Relaxed surfaces of ZrNTa2 (P4/nmm)

Miller indices refer to the conventional cell with roughly a = 3.3 Å, c = 22.5 Å. A slab's termination, or an adsorbate's site, needn't be the most stable one. Unless it was free, the lattice is the bulk crystal's, which may come from another functional.

A (001) slab with H added as an adsorbate (HN16Ta32Zr16), relaxed in r2SCAN with the first 32 atoms held:
65
Lattice="6.5759 0 0 0 6.5759 0 0 0 35.2168" pbc="T T F"
N 0.822 0.822 6.244
N 4.11 0.822 6.244
N 0.822 4.11 6.244
N 4.11 4.11 6.244
Zr 2.466 2.466 6.38
Zr 5.754 2.466 6.38
Zr 2.466 5.754 6.38
Zr 5.754 5.754 6.38
N 2.466 2.466 8.445
N 5.754 2.466 8.445
N 2.466 5.754 8.445
N 5.754 5.754 8.445
Zr 0.822 0.822 8.618
Zr 4.11 0.822 8.618
Zr 0.822 4.11 8.618
Zr 4.11 4.11 8.618
Ta 2.466 2.466 10.627
Ta 5.754 2.466 10.627
Ta 2.466 5.754 10.627
Ta 5.754 5.754 10.627
Ta 0.822 0.822 12.189
Ta 4.11 0.822 12.189
Ta 0.822 4.11 12.189
Ta 4.11 4.11 12.189
Ta 2.466 2.466 13.849
Ta 5.754 2.466 13.849
Ta 2.466 5.754 13.849
Ta 5.754 5.754 13.849
Ta 0.822 0.822 15.534
Ta 4.11 0.822 15.534
Ta 0.822 4.11 15.534
Ta 4.11 4.11 15.534
Ta 2.465 2.465 17.177
Ta 5.754 2.465 17.177
Ta 2.465 5.754 17.177
Ta 5.754 5.754 17.177
Ta 0.822 0.822 18.871
Ta 4.11 0.822 18.866
Ta 0.822 4.11 18.866
Ta 4.11 4.11 18.869
Ta 2.469 2.469 20.523
Ta 5.751 2.469 20.523
Ta 2.469 5.751 20.523
Ta 5.751 5.751 20.523
Ta 0.822 0.822 22.055
Ta 4.11 0.822 22.083
Ta 0.822 4.11 22.083
Ta 4.11 4.11 22.084
Zr 2.45 2.45 24.099
Zr 5.77 2.45 24.099
Zr 2.45 5.77 24.099
Zr 5.77 5.77 24.099
N 0.822 0.822 24.252
N 4.11 0.822 24.282
N 0.822 4.11 24.282
N 4.11 4.11 24.275
Zr 4.11 4.11 26.332
Zr 4.11 0.822 26.356
N 2.477 2.477 26.419
N 5.743 2.477 26.419
Zr 0.822 4.11 26.356
N 2.477 5.743 26.419
N 5.743 5.743 26.419
Zr 0.822 0.822 26.522
H 0.822 0.822 28.465

A (001) slab with H added as an adsorbate (HN16Ta32Zr16), relaxed in r2SCAN with the first 32 atoms held:
65
Lattice="6.5759 0 0 0 6.5759 0 0 0 35.2168" pbc="T T F"
N 0.822 0.822 6.244
N 4.11 0.822 6.244
N 0.822 4.11 6.244
N 4.11 4.11 6.244
Zr 2.466 2.466 6.38
Zr 5.754 2.466 6.38
Zr 2.466 5.754 6.38
Zr 5.754 5.754 6.38
N 2.466 2.466 8.445
N 5.754 2.466 8.445
N 2.466 5.754 8.445
N 5.754 5.754 8.445
Zr 0.822 0.822 8.618
Zr 4.11 0.822 8.618
Zr 0.822 4.11 8.618
Zr 4.11 4.11 8.618
Ta 2.466 2.466 10.627
Ta 5.754 2.466 10.627
Ta 2.466 5.754 10.627
Ta 5.754 5.754 10.627
Ta 0.822 0.822 12.189
Ta 4.11 0.822 12.189
Ta 0.822 4.11 12.189
Ta 4.11 4.11 12.189
Ta 2.466 2.466 13.849
Ta 5.754 2.466 13.849
Ta 2.466 5.754 13.849
Ta 5.754 5.754 13.849
Ta 0.822 0.822 15.534
Ta 4.11 0.822 15.534
Ta 0.822 4.11 15.534
Ta 4.11 4.11 15.534
Ta 2.466 2.466 17.175
Ta 5.754 2.466 17.175
Ta 2.465 5.754 17.179
Ta 5.755 5.754 17.179
Ta 0.822 0.822 18.866
Ta 4.11 0.824 18.87
Ta 0.822 4.11 18.866
Ta 4.11 4.108 18.87
Ta 2.462 2.466 20.521
Ta 5.758 2.466 20.521
Ta 2.466 5.754 20.528
Ta 5.754 5.754 20.528
Ta 0.822 0.825 22.081
Ta 4.11 0.834 22.071
Ta 0.822 4.107 22.081
Ta 4.11 4.098 22.071
Zr 2.437 2.466 24.111
Zr 5.783 2.466 24.111
Zr 2.462 5.754 24.073
Zr 5.757 5.754 24.073
N 0.822 0.827 24.322
N 4.11 0.831 24.255
N 0.822 4.105 24.322
N 4.11 4.101 24.255
Zr 4.11 0.814 26.316
Zr 4.11 4.118 26.316
N 2.559 5.754 26.307
N 5.661 5.754 26.307
Zr 0.822 0.757 26.457
N 2.46 2.466 26.47
N 5.76 2.466 26.47
Zr 0.822 4.175 26.457
H 0.822 5.754 28.031

A (001) slab with N added as an adsorbate (N17Ta32Zr16), relaxed in r2SCAN with the first 32 atoms held:
65
Lattice="6.5759 0 0 0 6.5759 0 0 0 35.2168" pbc="T T F"
N 0.822 0.822 6.244
N 4.11 0.822 6.244
N 0.822 4.11 6.244
N 4.11 4.11 6.244
Zr 2.466 2.466 6.38
Zr 5.754 2.466 6.38
Zr 2.466 5.754 6.38
Zr 5.754 5.754 6.38
N 2.466 2.466 8.445
N 5.754 2.466 8.445
N 2.466 5.754 8.445
N 5.754 5.754 8.445
Zr 0.822 0.822 8.618
Zr 4.11 0.822 8.618
Zr 0.822 4.11 8.618
Zr 4.11 4.11 8.618
Ta 2.466 2.466 10.627
Ta 5.754 2.466 10.627
Ta 2.466 5.754 10.627
Ta 5.754 5.754 10.627
Ta 0.822 0.822 12.189
Ta 4.11 0.822 12.189
Ta 0.822 4.11 12.189
Ta 4.11 4.11 12.189
Ta 2.466 2.466 13.849
Ta 5.754 2.466 13.849
Ta 2.466 5.754 13.849
Ta 5.754 5.754 13.849
Ta 0.822 0.822 15.534
Ta 4.11 0.822 15.534
Ta 0.822 4.11 15.534
Ta 4.11 4.11 15.534
Ta 2.466 2.467 17.177
Ta 5.754 2.467 17.176
Ta 2.466 5.756 17.176
Ta 5.754 5.754 17.177
Ta 0.82 0.822 18.87
Ta 4.112 0.822 18.87
Ta 0.821 4.113 18.866
Ta 4.111 4.113 18.866
Ta 2.466 2.472 20.518
Ta 5.754 2.47 20.519
Ta 2.466 5.752 20.531
Ta 5.754 5.754 20.527
Ta 0.827 0.831 22.076
Ta 4.105 0.831 22.076
Ta 0.823 4.106 22.082
Ta 4.109 4.106 22.082
Zr 2.466 2.438 24.086
Zr 5.754 2.454 24.102
Zr 2.466 5.763 24.09
Zr 5.754 5.774 24.096
N 0.818 0.82 24.277
N 4.114 0.82 24.277
N 0.823 4.116 24.258
N 4.109 4.116 24.258
Zr 0.811 4.161 26.316
Zr 4.121 4.161 26.316
Zr 0.845 0.831 26.43
Zr 4.087 0.831 26.43
N 5.754 2.472 26.449
N 2.466 2.595 26.448
N 2.466 5.65 26.384
N 5.754 5.785 26.478
N 2.466 1.634 27.564

A (001) slab with N added as an adsorbate (N17Ta32Zr16), relaxed in r2SCAN with the first 32 atoms held:
65
Lattice="6.5759 0 0 0 6.5759 0 0 0 35.2168" pbc="T T F"
N 0.822 0.822 6.244
N 4.11 0.822 6.244
N 0.822 4.11 6.244
N 4.11 4.11 6.244
Zr 2.466 2.466 6.38
Zr 5.754 2.466 6.38
Zr 2.466 5.754 6.38
Zr 5.754 5.754 6.38
N 2.466 2.466 8.445
N 5.754 2.466 8.445
N 2.466 5.754 8.445
N 5.754 5.754 8.445
Zr 0.822 0.822 8.618
Zr 4.11 0.822 8.618
Zr 0.822 4.11 8.618
Zr 4.11 4.11 8.618
Ta 2.466 2.466 10.627
Ta 5.754 2.466 10.627
Ta 2.466 5.754 10.627
Ta 5.754 5.754 10.627
Ta 0.822 0.822 12.189
Ta 4.11 0.822 12.189
Ta 0.822 4.11 12.189
Ta 4.11 4.11 12.189
Ta 2.466 2.466 13.849
Ta 5.754 2.466 13.849
Ta 2.466 5.754 13.849
Ta 5.754 5.754 13.849
Ta 0.822 0.822 15.534
Ta 4.11 0.822 15.534
Ta 0.822 4.11 15.534
Ta 4.11 4.11 15.534
Ta 2.468 2.468 17.18
Ta 5.755 2.467 17.176
Ta 2.467 5.755 17.176
Ta 5.753 5.753 17.173
Ta 0.821 0.821 18.868
Ta 4.114 0.823 18.867
Ta 0.823 4.114 18.867
Ta 4.113 4.113 18.865
Ta 2.472 2.472 20.528
Ta 5.753 2.471 20.525
Ta 2.471 5.753 20.525
Ta 5.755 5.755 20.517
Ta 0.822 0.822 22.064
Ta 4.11 0.823 22.075
Ta 0.823 4.11 22.075
Ta 4.115 4.115 22.082
Zr 2.438 2.438 24.03
Zr 5.753 2.46 24.085
Zr 2.46 5.753 24.085
Zr 5.768 5.768 24.087
N 0.812 0.812 24.287
N 4.118 0.816 24.296
N 0.816 4.118 24.296
N 4.13 4.13 24.274
N 2.541 2.541 26.194
Zr 4.163 4.163 26.329
Zr 0.833 0.833 26.431
Zr 4.071 0.858 26.402
N 5.733 2.481 26.433
Zr 0.858 4.071 26.402
N 2.481 5.733 26.433
N 5.775 5.775 26.481
N 2.177 2.177 27.546
